Relaxed surfaces of B5F6 (I41/a)

Miller indices refer to the conventional cell with roughly a = 6.4 Å, c = 27.6 Å. A slab's termination, or an adsorbate's site, needn't be the most stable one. Unless it was free, the lattice is the bulk crystal's, which may come from another functional.

A (101) slab (40 B and 48 F atoms), relaxed in r2SCAN+rVV10:
88
Lattice="6.2286 0 0 -3.1143 13.7165 0 0 0 27.1034" pbc="T T F"
F 3.346 8.551 6.578
F -0.225 11.196 7.341
B 3.011 8.185 7.795
F 1.828 7.636 7.976
F -0.169 0.959 8.135
B 0.151 10.526 8.403
F 3.355 3.517 8.535
F -0.824 6.202 8.504
F 1.451 10.363 8.601
B 4.088 8.489 9.063
B 4.555 6.792 9.328
B 0.211 1.066 9.384
B -0.977 9.76 9.407
F -2.265 12.081 9.383
F 1.511 1.086 9.636
F 0.896 12.965 9.597
B 3.057 3.414 9.812
F 3.624 6.022 9.899
F 1.868 3.805 10.217
B -1.09 8.237 10.231
B -1.608 11.243 10.188
B 4.03 9.582 10.414
B 5.311 1.325 10.62
F 1.146 6.942 10.736
B 1.551 13.378 10.682
B 4.159 2.641 10.843
B 0.036 7.447 11.216
F -0.954 11.786 11.216
F -0.633 4.881 11.331
F 1.617 9.676 11.422
F 2.187 12.445 11.393
B 4.079 1.074 11.598
B 2.905 9.901 11.641
B 4.659 4.05 11.79
B 5.194 2.348 12.018
F 1.663 0.569 12.471
F -0.14 7.426 12.53
B 2.947 0.255 12.56
F 3.734 4.574 12.595
F 3.189 7.393 12.67
F 3.271 10.26 12.847
F 1.197 3.324 13.039
B 0.097 2.642 13.245
F 0.191 13.103 13.474
F -0.191 10.088 13.63
B 3.017 6.832 13.858
F 1.917 6.15 14.064
F 2.958 12.93 14.256
F -0.075 2.081 14.434
F -0.62 4.9 14.509
B 0.167 9.219 14.543
F 3.255 2.047 14.573
F 1.451 8.904 14.632
B 4.149 7.126 15.086
B 4.684 5.424 15.313
B -0.965 8.4 15.505
B -2.905 13.289 15.462
F -2.187 10.745 15.71
F -1.617 13.515 15.681
F 3.748 4.593 15.772
B 3.078 2.027 15.888
F 0.954 11.405 15.888
B -1.045 6.833 16.26
F 1.969 2.532 16.367
B -1.551 9.813 16.421
B 4.032 8.149 16.483
B 2.198 13.608 16.689
B 4.204 1.237 16.872
F 1.246 5.669 16.886
B 1.608 11.947 16.915
F -0.51 3.452 17.205
B 0.057 6.06 17.292
F 1.603 8.388 17.467
F -0.896 10.226 17.507
B 2.903 8.408 17.719
F 2.265 11.11 17.72
B 0.977 13.431 17.697
B 4.788 2.682 17.775
B 5.255 0.985 18.04
F -1.451 12.827 18.502
F 3.938 3.272 18.6
F -0.241 5.957 18.569
B -0.151 12.664 18.7
F 3.283 8.515 18.969
F 1.286 1.838 19.127
B 0.104 1.289 19.308
F 0.225 11.995 19.762
F 5.997 0.923 20.525

A (100) slab (80 B and 96 F atoms), relaxed in r2SCAN+rVV10:
176
Lattice="6.2286 0 0 0 26.7166 0 0 0 28.5818" pbc="T T F"
F 3.315 8.867 6.679
F 0.201 17.849 6.679
F 5.995 11.591 6.835
F 2.88 15.126 6.835
B 2.986 8.761 7.948
B 6.1 17.955 7.948
B 0.139 11.171 8.019
B 3.253 15.545 8.019
F 1.81 8.25 8.245
F 1.438 11.049 8.249
F 4.553 15.668 8.249
F 4.924 18.466 8.245
F 3.974 12.929 8.647
F 0.86 13.787 8.647
F 5.385 6.982 9.067
B 4.066 9.338 9.114
B 0.952 17.378 9.114
F 2.27 19.734 9.067
B 5.236 10.651 9.165
B 2.121 16.066 9.165
B 4.621 12.271 9.61
B 1.507 14.446 9.61
F 3.347 4.389 9.661
B 4.54 7.741 9.745
B 1.426 18.976 9.745
F 0.233 22.327 9.661
F 6.069 1.826 9.821
F 2.955 24.891 9.821
B 4.013 10.702 10.185
B 0.899 16.015 10.185
B 5.124 9.347 10.302
B 2.01 17.369 10.302
F 3.609 7.117 10.473
F 5.279 13.008 10.506
F 2.165 13.709 10.506
F 0.495 19.6 10.473
B 3.054 4.565 10.931
B 6.168 22.152 10.931
B 0.219 2.191 11.021
B 3.333 24.525 11.021
F 1.141 8.211 11.074
F 1.603 11.021 11.15
F 4.717 15.695 11.15
F 4.255 18.506 11.074
F 1.863 5.026 11.247
F 4.977 21.691 11.247
F 1.518 2.254 11.267
B 2.891 11.289 11.312
B 6.005 15.428 11.312
F 4.632 24.463 11.267
B 0.028 8.8 11.434
B 3.142 17.916 11.434
F 4.012 0.469 11.612
F 0.898 26.248 11.612
B 4.163 4.041 12.102
F 5.597 6.333 12.093
F 2.483 20.383 12.093
B 1.048 22.676 12.102
B 5.317 2.711 12.169
B 2.203 24.005 12.169
F 3.259 11.908 12.406
F 0.145 14.808 12.406
B 4.671 1.098 12.585
B 1.557 25.618 12.585
B 4.66 5.622 12.721
F 6.081 9.07 12.721
F 2.967 17.647 12.721
B 1.545 21.094 12.721
F 3.186 9.077 12.855
F 0.071 17.64 12.855
B 4.087 2.674 13.179
F 6.028 11.911 13.2
F 2.914 14.806 13.2
B 0.973 24.042 13.179
B 5.199 4.012 13.312
B 2.084 22.704 13.312
F 3.735 6.308 13.392
F 0.621 20.409 13.392
F 5.309 0.336 13.473
F 2.195 26.381 13.473
F 1.67 2.375 14.141
F 1.199 5.192 14.095
B 3.014 8.789 14.138
B 6.128 17.928 14.138
F 4.313 21.524 14.095
F 4.785 24.341 14.141
B 2.955 2.089 14.297
B 0.159 11.27 14.284
B 3.274 15.447 14.284
B 6.069 24.628 14.297
B 0.1 4.57 14.444
F 1.444 10.983 14.441
F 4.558 15.734 14.441
B 3.215 22.147 14.444
F 1.915 8.166 14.486
F 5.03 18.551 14.486
F 4.034 13.023 15.108
F 0.919 13.694 15.108
F 5.608 7.05 15.19
F 2.494 19.666 15.19
B 4.144 9.346 15.27
B 1.03 17.371 15.27
F 3.315 1.447 15.382
B 5.256 10.684 15.402
B 2.142 16.033 15.402
F 0.2 25.269 15.382
F 6.157 4.281 15.727
F 3.043 22.435 15.727
F 3.262 4.289 15.861
B 4.683 7.736 15.861
B 1.569 18.981 15.861
F 0.148 22.428 15.861
B 4.672 12.26 15.996
B 1.557 14.457 15.996
F 6.084 1.45 16.175
F 2.97 25.267 16.175
B 4.025 10.647 16.413
B 0.911 16.07 16.413
F 3.746 7.025 16.489
B 5.18 9.318 16.48
B 2.066 17.399 16.48
F 0.631 19.692 16.489
F 5.331 12.89 16.97
F 2.217 13.827 16.97
B 3.086 4.558 17.148
B 6.201 22.159 17.148
B 0.224 2.07 17.27
F 1.251 8.333 17.335
F 1.596 11.105 17.314
F 4.711 15.612 17.314
F 4.366 18.384 17.335
B 3.338 24.647 17.27
F 1.511 2.337 17.432
F 4.626 24.38 17.432
F 1.973 5.148 17.507
F 5.088 21.569 17.507
B 2.896 11.167 17.561
B 6.01 15.55 17.561
B 0.06 8.794 17.651
B 3.175 17.923 17.651
F 4.064 0.35 18.076
F 5.734 6.242 18.109
F 2.619 20.475 18.109
F 0.95 26.366 18.076
B 4.219 4.011 18.279
B 1.104 22.706 18.279
B 5.33 2.657 18.397
B 2.215 24.06 18.397
B 4.803 5.617 18.837
F 3.274 11.533 18.761
F 0.16 15.184 18.761
B 1.689 21.099 18.837
F 5.996 8.969 18.921
F 2.881 17.748 18.921
B 4.722 1.087 18.971
B 1.607 25.629 18.971
B 4.107 2.708 19.417
B 0.993 24.009 19.417
B 5.277 4.02 19.467
F 3.958 6.376 19.515
F 0.844 20.341 19.515
B 2.163 22.697 19.467
F 5.369 0.429 19.935
F 2.255 26.288 19.935
F 1.676 2.31 20.333
F 1.304 5.108 20.337
F 4.418 21.608 20.337
F 4.79 24.407 20.333
B 2.975 2.187 20.563
B 0.129 4.597 20.634
B 3.243 22.12 20.634
B 6.089 24.529 20.563
F 3.348 1.767 21.747
F 0.234 24.949 21.747
F 6.028 4.491 21.902
F 2.914 22.226 21.902

A (102) slab (80 B and 96 F atoms), relaxed in r2SCAN+rVV10:
176
Lattice="6.2286 0 0 0 29.4781 0 0 0 28.1802" pbc="T T F"
F 2.92 16.587 6.625
F 0.223 23.932 6.639
F 0.264 18.685 7.529
F 0.898 14.222 7.725
B 3.301 16.177 7.812
F 4.927 22.761 7.822
B 6.11 23.334 7.759
F 2.879 26.373 7.915
F 4.577 15.876 7.977
F 2.259 21.24 8.069
B 6.163 18.268 8.731
B 1.635 14.448 8.805
B 3.252 25.505 8.823
B 1.412 21.663 8.992
F 4.551 25.308 8.99
B 2.194 16.127 9.085
B 0.955 23.384 9.065
F 4.931 18.475 9.15
F 2.395 13.461 9.252
F 6.064 0.179 9.414
F 0.471 20.806 9.398
F 3.34 8.002 9.509
B 1.037 17.33 9.607
B 2.121 24.556 9.651
B 1.011 15.624 10.022
F 0.852 26.844 10.101
B 2.004 22.9 10.159
F 3.359 2.604 10.333
F 4.247 21.545 10.394
F 2.46 19.428 10.547
F 4.018 27.67 10.494
B 3.019 7.357 10.609
B 0.901 24.188 10.607
B 0.211 0.025 10.66
F 1.849 6.757 10.659
B 6.088 14.609 10.731
F 4.809 14.952 10.69
B 2.08 16.808 10.69
B 1.505 25.857 10.717
F 6.014 10.401 10.832
B 1.531 18.512 10.828
F 5.414 5.265 10.858
F 1.51 29.465 10.914
B 3.134 21.936 10.967
F 0.167 13.506 11.373
B 3.058 2.238 11.56
F 4.72 24.086 11.621
B 4.67 27.858 11.642
B 0.169 9.506 11.709
F 0.612 18.852 11.732
B 4.569 5.659 11.796
F 1.47 9.29 11.842
F 2.166 26.176 11.83
B 5.307 0.027 11.919
B 4.101 7.382 11.909
B 3.211 16.848 11.948
F 4.319 17.545 11.88
B 6.009 24.258 11.877
F 1.868 2.539 12.035
F 3.633 4.787 12.179
F 2.94 13.311 12.191
F 5.311 26.805 12.151
F 2.964 21.654 12.252
B 4.157 1.266 12.409
F 0.072 21.6 12.371
B 5.27 8.538 12.523
B 4.077 29.053 12.824
B 5.153 6.868 12.985
F 3.037 16.059 13
F 4.054 10.829 13.107
F 0.12 15.948 13.104
F 0.152 24.367 13.129
F 1.153 5.482 13.214
F 5.583 3.36 13.368
F 0.869 11.551 13.394
B 3.304 13.396 13.447
B 6.133 20.81 13.422
B 5.19 0.737 13.501
B 4.047 8.146 13.465
F 5.03 20.105 13.492
B 4.65 2.446 13.637
B 2.948 28.052 13.598
F 1.662 28.373 13.574
B 4.689 9.793 13.659
F 4.593 13.559 13.711
F 2.509 18.797 13.653
B 0.051 5.895 13.787
F 2.919 24.043 13.865
F 3.309 27.017 14.315
B 6.177 15.686 14.393
F 3.719 2.785 14.528
F 1.635 8.022 14.47
B 1.54 11.788 14.521
B 1.578 19.136 14.543
F 4.567 22.686 14.606
B 3.281 23.007 14.582
F 1.198 1.477 14.688
B 2.924 8.186 14.733
B 2.181 13.436 14.716
B 1.039 20.845 14.679
B 0.096 0.771 14.758
F 5.36 10.031 14.786
F 0.645 18.222 14.813
F 5.075 16.1 14.966
F 6.109 5.634 15.077
F 2.175 10.753 15.074
F 6.076 26.693 15.052
F 3.191 5.523 15.18
B 1.075 14.714 15.195
B 2.151 22.006 15.356
B 0.958 13.043 15.657
B 2.071 20.315 15.771
F 6.157 29.46 15.809
F 3.264 29.405 15.928
F 3.289 8.271 15.989
F 2.596 16.794 16.001
F 0.918 24.254 16.029
F 4.36 19.043 16.145
B 3.018 4.733 16.232
F 1.91 4.037 16.301
F 4.759 12.291 16.338
B 2.128 14.2 16.271
B 0.921 21.555 16.261
F 4.062 24.884 16.35
B 0.22 26.801 16.304
F 5.617 2.73 16.448
B 1.659 15.923 16.384
B 6.059 12.075 16.471
B 1.559 23.201 16.538
B 3.171 19.343 16.62
F 1.509 26.974 16.559
F 6.062 8.075 16.808
B 3.094 29.124 17.214
F 0.214 11.181 17.348
F 0.814 16.316 17.322
F 4.719 21.594 17.266
B 4.697 3.07 17.352
B 0.14 6.973 17.449
B 4.149 4.773 17.49
F 1.42 6.629 17.49
F 4.38 14.824 17.521
B 6.018 21.557 17.52
B 4.723 25.203 17.463
F 3.769 2.153 17.633
B 3.21 14.224 17.571
B 5.328 26.872 17.573
F 2.21 23.39 17.686
F 1.982 0.036 17.786
F 2.87 18.977 17.847
B 4.225 28.16 18.021
F 5.377 24.216 18.079
B 5.217 5.957 18.158
B 4.108 26.503 18.529
B 5.191 4.252 18.573
F 2.889 13.58 18.672
F 5.758 0.776 18.783
F 0.164 21.403 18.766
F 3.833 8.12 18.928
F 1.298 3.107 19.03
B 4.034 5.454 19.095
B 5.274 27.676 19.115
F 1.677 25.752 19.191
B 4.817 29.396 19.188
B 0.065 3.314 19.449
B 4.594 7.134 19.375
B 2.976 25.554 19.357
F 3.97 0.341 20.111
F 1.651 5.706 20.203
F 3.349 24.686 20.265
B 2.928 5.405 20.368
B 0.119 27.726 20.421
F 1.302 28.299 20.358
F 5.331 7.36 20.455
F 5.964 2.897 20.651
F 6.006 27.128 21.541
F 3.309 4.995 21.556

A (001) slab (20 B and 24 F atoms), relaxed in r2SCAN+rVV10:
44
Lattice="6.2286 0 0 0 6.2286 0 0 0 25.7871" pbc="T T F"
F 3.899 3.853 6.613
F 2.33 5.49 6.613
B 3.114 4.671 7.296
F 4.497 1.167 7.639
F 1.732 1.947 7.639
B 4.827 0.093 8.314
B 1.402 3.022 8.314
F 0.111 3.222 8.547
F 6.117 6.121 8.547
B 2.534 4.128 8.909
B 3.695 5.215 8.909
B 3.631 4.067 10.245
B 2.598 5.276 10.245
F 1.646 1.461 10.493
F 4.583 1.654 10.493
B 1.461 0.179 10.785
B 4.767 2.935 10.785
F 5.882 3.275 11.383
F 0.347 6.068 11.383
B 3.114 4.671 11.842
F 2.185 4.021 12.544
F 4.044 5.321 12.544
F 2.185 0.907 13.243
F 4.044 2.207 13.243
B 3.114 1.557 13.945
F 5.882 0.16 14.404
F 0.347 2.954 14.404
B 1.461 3.293 15.002
B 4.767 6.05 15.002
F 1.646 4.575 15.294
F 4.583 4.768 15.294
B 3.631 0.952 15.542
B 2.598 2.162 15.542
B 2.534 1.013 16.878
B 3.695 2.101 16.878
F 0.111 0.108 17.24
F 6.117 3.007 17.24
B 4.827 3.207 17.473
B 1.402 6.136 17.473
F 4.497 4.281 18.148
F 1.732 5.061 18.148
B 3.114 1.557 18.491
F 3.899 0.738 19.174
F 2.33 2.376 19.174

A (103) slab (60 B and 72 F atoms), relaxed in r2SCAN+rVV10:
132
Lattice="6.2286 0 0 -3.1143 16.3013 0 0 0 31.2728" pbc="T T F"
F 2.909 16.163 6.747
F 0.897 13.649 7.422
B -2.935 15.56 7.848
F 3.371 1.771 8.002
F -1.657 15.242 7.959
F 3.332 7.166 8.06
B 1.634 13.684 8.524
F 2.396 12.636 8.791
F 5.379 4.226 8.96
F 1.835 5.756 8.992
B 3.007 6.353 9.041
B 3.043 1.155 9.117
B 2.189 15.289 9.095
F 1.813 1.293 9.571
B 4.145 0.078 9.815
F -0.227 9.321 9.752
B 4.537 4.479 9.948
B 1.008 14.627 9.93
F 3.593 3.566 10.196
B 4.088 6.164 10.329
B -0.147 13.502 10.439
B 0.155 8.294 10.471
F -1.424 13.857 10.463
F 1.455 8.061 10.57
B 2.07 15.679 10.796
F 0.152 12.298 10.863
F 5.564 1.985 11.099
B -0.971 7.206 11.119
B 4.636 1.034 11.221
F 1.139 4.09 11.307
B 5.134 5.482 11.315
F 2.935 12.018 11.662
B 0.028 4.381 11.938
B 4.036 6.671 11.991
F 4.029 9.38 12.027
B 3.195 15.503 12.048
F -1.922 16.196 12.099
F 3.716 1.215 12.169
B -1.567 8.275 12.428
F 0.891 10.047 12.492
F 1.623 6.386 12.948
B 3.303 11.854 12.91
F 0.098 14.383 13.024
F 3.014 14.553 12.957
F -0.148 3.874 13.151
B 2.908 6.509 13.245
F -1.632 11.942 13.192
F 3.188 3.805 13.281
F -0.906 8.35 13.583
B 1.553 10.065 13.648
F 2.206 8.952 13.986
F 5.602 0.824 14.057
F 1.903 2.145 14.117
B 3.008 2.846 14.179
B 2.182 11.656 14.164
B -0.078 13.896 14.246
F 3.266 6.387 14.5
B 1.057 12.801 14.86
F -1.18 14.207 14.881
B 4.667 1.003 14.99
B 0.963 11.064 15.001
F 3.743 0.05 15.102
F -0.182 5.934 15.121
B 4.139 2.655 15.425
B -0.17 9.953 15.598
F -1.457 10.274 15.597
F 1.457 4.48 15.676
B 0.17 4.8 15.675
B 2.089 12.098 15.847
F 0.182 8.82 16.152
F 2.486 14.704 16.171
B 5.265 3.69 16.272
B 1.562 13.75 16.283
F 1.18 0.546 16.392
B 5.171 1.952 16.412
F 2.963 8.366 16.773
B 0.078 0.858 17.027
B 4.047 3.098 17.109
B 3.221 11.907 17.094
F -1.903 12.608 17.156
F 0.627 13.93 17.215
F 4.022 5.801 17.287
B 4.675 4.689 17.625
F 0.906 6.404 17.69
B 3.32 8.245 18.028
F 3.04 10.948 17.992
F 1.632 2.812 18.081
F 0.148 10.879 18.122
F 6.13 0.371 18.249
F 3.214 0.2 18.316
F 4.606 8.367 18.325
B 2.926 2.9 18.363
F -0.891 4.707 18.781
B 1.567 6.478 18.845
F 2.513 13.539 19.104
F 2.2 5.374 19.246
F -1.193 14.859 19.174
B -0.081 15.551 19.224
B 2.192 8.082 19.282
B -0.028 10.373 19.335
F 3.293 2.736 19.61
B 1.094 9.271 19.958
F -1.139 10.663 19.966
B 1.593 13.72 20.052
B 0.971 7.547 20.154
F 0.665 12.768 20.174
F -0.152 2.456 20.409
B 1.045 15.376 20.477
F 4.773 6.693 20.703
F 1.424 0.897 20.81
B 0.147 1.251 20.834
B -0.155 6.459 20.801
B 2.141 8.589 20.943
F 2.635 11.187 21.077
B 5.221 0.126 21.343
B 1.692 10.275 21.324
F 0.227 5.432 21.52
B 2.084 14.676 21.457
F -1.813 13.46 21.702
B 3.222 8.401 22.232
B 3.186 13.599 22.156
B 0.925 15.766 22.178
F 4.393 8.998 22.281
F 0.85 10.527 22.313
F 3.832 2.118 22.481
B 4.594 1.07 22.748
F 2.897 7.588 23.213
F 2.858 12.983 23.27
F -1.458 15.813 23.314
B -0.179 15.495 23.425
F 5.331 1.104 23.851
F 0.205 14.892 24.526

A (112) slab (60 B and 72 F atoms), relaxed in r2SCAN+rVV10:
132
Lattice="8.8086 0 0 0 14.0656 0 0 0 28.2582" pbc="T T F"
F 0.347 7.331 6.543
F 2.593 7.259 6.781
B 1.398 7.289 7.328
F 0.352 2.658 7.497
F 6.932 3.054 7.491
B 7.985 2.53 8.072
F 7.841 12.222 8.109
F 1.822 13.451 8.439
F 4.667 0.046 8.593
F 8.589 5.15 8.837
B 1.24 7.358 9.008
F 2.001 4.778 9.135
B 0.977 5.61 9.221
F 6.805 9.034 9.26
B 7.728 12.584 9.378
B 7.839 1.558 9.451
F 4.025 9.778 9.479
B 1.321 13.601 9.639
B 5.37 13.566 9.562
F 1.336 10.891 9.737
B 6.949 0.053 9.806
B 8.538 0.052 9.87
B 1.938 8.348 10.208
B 0.347 8.413 10.159
B 3.524 8.922 10.335
B 7.556 8.935 10.336
F 7.606 11.608 10.281
F 4.81 12.641 10.304
B 1.005 6.873 10.505
B 7.651 2.87 10.631
F 6.499 3.542 10.602
B 1.131 9.914 10.624
F 2.136 13.462 10.676
F 4.432 5.639 10.772
F 6.552 6.414 10.757
B 7.62 1.113 10.964
F 8.726 3.541 11.048
F 4.335 8.41 11.25
F 4.372 1.266 11.415
B 5.502 5.994 11.446
F 7.019 9.142 11.515
B 0.92 5.834 11.839
F 2.276 1.946 11.905
F 0.984 10.282 11.898
B 3.337 1.251 12.242
F 1.929 5.07 12.179
F 3.553 10.982 12.152
F 8.679 5.874 12.65
B 7.564 1.203 12.653
F 6.286 12.023 12.732
F 0.179 12.919 12.741
F 4.355 3.664 13.015
B 5.532 6.041 13.141
F 6.507 0.732 13.301
F 6.599 3.558 13.34
F 2.337 7.691 13.278
F 8.587 1.612 13.362
B 5.475 4.274 13.4
B 3.328 11.282 13.429
B 3.369 0.247 13.607
B 0.929 12.308 13.649
F 8.449 8.456 13.856
B 5.718 12.245 13.892
B 2.53 12.822 13.868
F 5.704 9.597 14.003
B 4.113 12.765 14.032
B 4.695 7.091 14.226
F 3.105 10.26 14.256
B 6.278 7.035 14.391
B 3.091 7.612 14.367
F 0.36 11.401 14.403
B 7.88 7.548 14.61
B 5.44 5.544 14.651
B 5.481 8.575 14.829
B 3.333 1.517 14.858
F 2.21 2.233 14.918
F 0.221 4.179 14.896
F 2.302 5.059 14.957
F 6.472 12.166 14.98
B 3.276 13.816 15.117
F 4.454 2.127 15.243
F 8.63 6.938 15.517
F 2.523 7.834 15.526
B 1.245 4.588 15.605
F 0.129 13.983 15.609
B 5.472 4.54 16.016
F 6.88 0.722 16.079
F 5.256 8.875 16.106
F 6.532 3.845 16.354
F 7.825 9.575 16.361
B 7.889 14.022 16.419
F 1.79 10.715 16.743
F 4.436 4.525 16.844
B 3.307 13.862 16.812
F 4.474 11.446 17.008
F 0.083 2.25 17.21
B 1.188 4.678 17.294
F 4.376 0.152 17.486
F 2.257 13.443 17.501
B 1.157 2.921 17.627
F 6.673 6.395 17.582
B 7.678 9.942 17.634
F 2.31 2.249 17.656
B 7.803 12.984 17.753
B 1.253 10.922 17.923
B 5.285 10.935 17.924
F 3.999 7.216 17.954
F 1.203 8.249 17.977
B 8.461 11.444 18.099
B 6.871 11.508 18.05
B 0.27 5.739 18.388
B 1.86 5.738 18.452
F 7.472 8.965 18.522
B 7.488 6.256 18.619
B 3.438 6.291 18.697
B 0.97 4.233 18.807
F 4.784 10.078 18.779
B 1.081 7.273 18.88
B 7.832 0.181 19.037
F 2.003 10.823 18.998
F 6.808 1.013 19.123
B 7.569 12.498 19.25
F 0.22 0.641 19.421
F 4.142 5.745 19.665
F 6.987 6.406 19.82
F 0.968 7.634 20.149
B 0.824 3.261 20.187
F 1.877 2.737 20.767
F 8.456 3.133 20.761
B 7.41 12.567 20.931
F 6.215 12.598 21.477
F 8.462 12.526 21.716

A (211) slab (80 B and 96 F atoms), relaxed in r2SCAN+rVV10:
176
Lattice="14.0656 0 0 -4.1373 13.2989 0 0 0 28.6642" pbc="T T F"
F 2.878 8.268 6.753
F 8.881 2.217 7.224
F 2.275 10.273 7.606
F 8.135 4.284 7.753
B 2.415 8.977 7.759
F 1.013 4.856 7.85
B 8.688 3.154 8.125
F -1.401 6.82 8.555
F 12.286 1.068 8.79
B 1.118 5.121 9.131
B 1.935 8.204 9.184
F -1.059 10.145 9.22
F 4.153 2.479 9.505
F 12.666 3.948 9.6
B 9.222 2.919 9.711
B 1.056 6.726 9.663
B -0.739 6.861 9.702
F 1.384 4.111 9.944
F 4.534 7.87 9.862
F 6.401 10.518 9.887
B 11.725 1.104 9.974
B 0.434 8.159 9.981
F 7.184 1.196 10.102
B 3.439 8.582 10.08
B -0.75 9.348 10.217
B 7.637 2.414 10.343
F 4.117 4.613 10.257
B 10.697 2.369 10.425
F 3.607 9.869 10.404
B 3.987 3.327 10.496
F 6.728 3.388 10.47
F 9.859 6.405 10.502
F 5.18 12.293 10.578
B 11.996 3.597 10.699
B 2.008 7.702 10.693
F -1.771 12.756 10.681
F 11.897 0.056 10.767
B 10.257 3.852 10.807
F -1.366 6.379 10.781
B 5.941 11.259 10.87
F 0.189 1.566 11.144
B 9.176 2.581 11.264
B 10.289 5.468 11.319
F -1.336 9.535 11.378
F 9.664 9.268 11.491
F 12.67 3.612 11.85
B -1.649 13.063 11.948
B 3.477 2.725 11.997
F 1.309 10.512 12.107
B 2.602 7.358 12.235
B 0.696 1.616 12.376
F 3.538 6.466 12.447
F 9.929 12.026 12.393
B 2.461 1.37 12.475
F 0.925 5.236 12.485
F 7.838 5.276 12.514
F 10.625 5.797 12.546
B 6.46 10.95 12.454
B 8.989 9.181 12.611
B 8.621 1.956 12.733
F 5.99 2.189 12.817
B 1.933 2.839 12.789
F 4.598 9.037 12.834
F -1.358 12.085 12.794
F 8.329 0.686 12.871
B 4.962 3.034 12.893
F 1.401 12.572 13.021
F 5.252 4.317 13.114
B 4.922 10.308 13.067
B 7.96 10.422 13.133
B 0.883 4.112 13.186
F 3.915 11.176 13.167
B 1.227 11.279 13.181
F 6.477 6.884 13.326
F -0.762 7.423 13.327
F 2.036 7.935 13.287
F 9.038 8.037 13.275
F 11.125 1.138 13.393
F -0.1 1.236 13.375
B 3.431 2.335 13.541
B 9.237 11.637 13.466
B 7.326 5.91 13.559
B 7.475 11.879 13.553
F 8.582 2.728 13.811
F -2.704 9.526 14.029
B 6.428 10.578 14.002
B 11.641 0.169 14.136
F 0.099 4.075 14.235
F 11.208 3.818 14.43
B -0.334 7.725 14.528
F 9.875 11.667 14.635
B 0.742 10.614 14.662
F 2.726 5.165 14.853
B 3.981 1.983 15.106
B 7.877 5.559 15.123
B -0.304 9.313 15.111
B -2.067 9.556 15.198
F 12.069 0.47 15.337
F 4.83 1.009 15.338
F 11.407 6.658 15.29
F 0.182 6.755 15.271
F -1.868 13.156 15.389
F 5.134 13.258 15.377
F 6.055 3.577 15.55
B 10.424 3.782 15.478
B 5.943 9.913 15.483
F 3.256 10.016 15.497
B -0.79 10.771 15.531
F 5.769 8.62 15.644
B 2.248 10.884 15.597
B 6.346 4.859 15.771
F 5.318 5.704 15.847
F 2.979 7.208 15.793
F 2.572 12.155 15.831
B 9.375 5.054 15.875
B 2.687 5.937 15.931
F 8.528 9.107 15.87
F 0.682 2.096 16.118
F 3.469 2.617 16.15
B -1.819 12.011 16.053
F 7.77 1.427 16.218
F 10.382 2.658 16.179
B 8.847 6.524 16.189
B 0.711 10.243 16.21
B 10.612 6.277 16.289
F -2.758 9.167 16.272
B 8.705 0.535 16.429
F 5.861 10.681 16.557
B 7.831 5.168 16.667
B 8.819 8.129 16.716
F 12.703 4.281 16.815
F -2.493 11.924 17.173
B 1.018 2.425 17.345
F 8.506 11.657 17.286
B 2.131 5.312 17.4
F 11.119 6.327 17.521
B 1.229 9.933 17.794
F 12.673 1.514 17.883
B 1.05 4.041 17.857
F -0.59 7.837 17.898
B 9.3 0.191 17.971
B -0.688 4.297 17.965
F 8.941 8.436 17.984
F 1.991 8.9 18.087
F 1.448 1.488 18.162
F 4.58 4.505 18.195
B 7.32 4.567 18.168
B 0.611 5.524 18.239
B 3.67 5.479 18.321
F 3.563 11.323 18.26
F 7.19 3.28 18.407
B 7.92 11.844 18.447
F 4.123 6.698 18.562
B 3.731 12.61 18.584
F 9.923 3.783 18.72
B -0.418 6.79 18.69
B 6.736 13.033 18.683
F 6.774 0.023 18.803
F 0.769 10.675 18.778
B 12.047 1.033 18.962
B 10.251 1.167 19.001
B 2.085 4.975 18.953
F 12.707 3.945 19.065
F 7.155 5.414 19.16
F 8.229 11.047 19.444
B 10.189 2.772 19.533
B 5.235 12.989 19.481
F -0.978 6.826 19.875
F 12.708 1.074 20.109
B 2.619 4.74 20.539
F 10.294 3.037 20.814
F 3.173 3.609 20.912
B 4.756 12.216 20.905
F 4.895 10.919 21.059
F 2.427 5.677 21.44
F 4.293 12.924 21.911
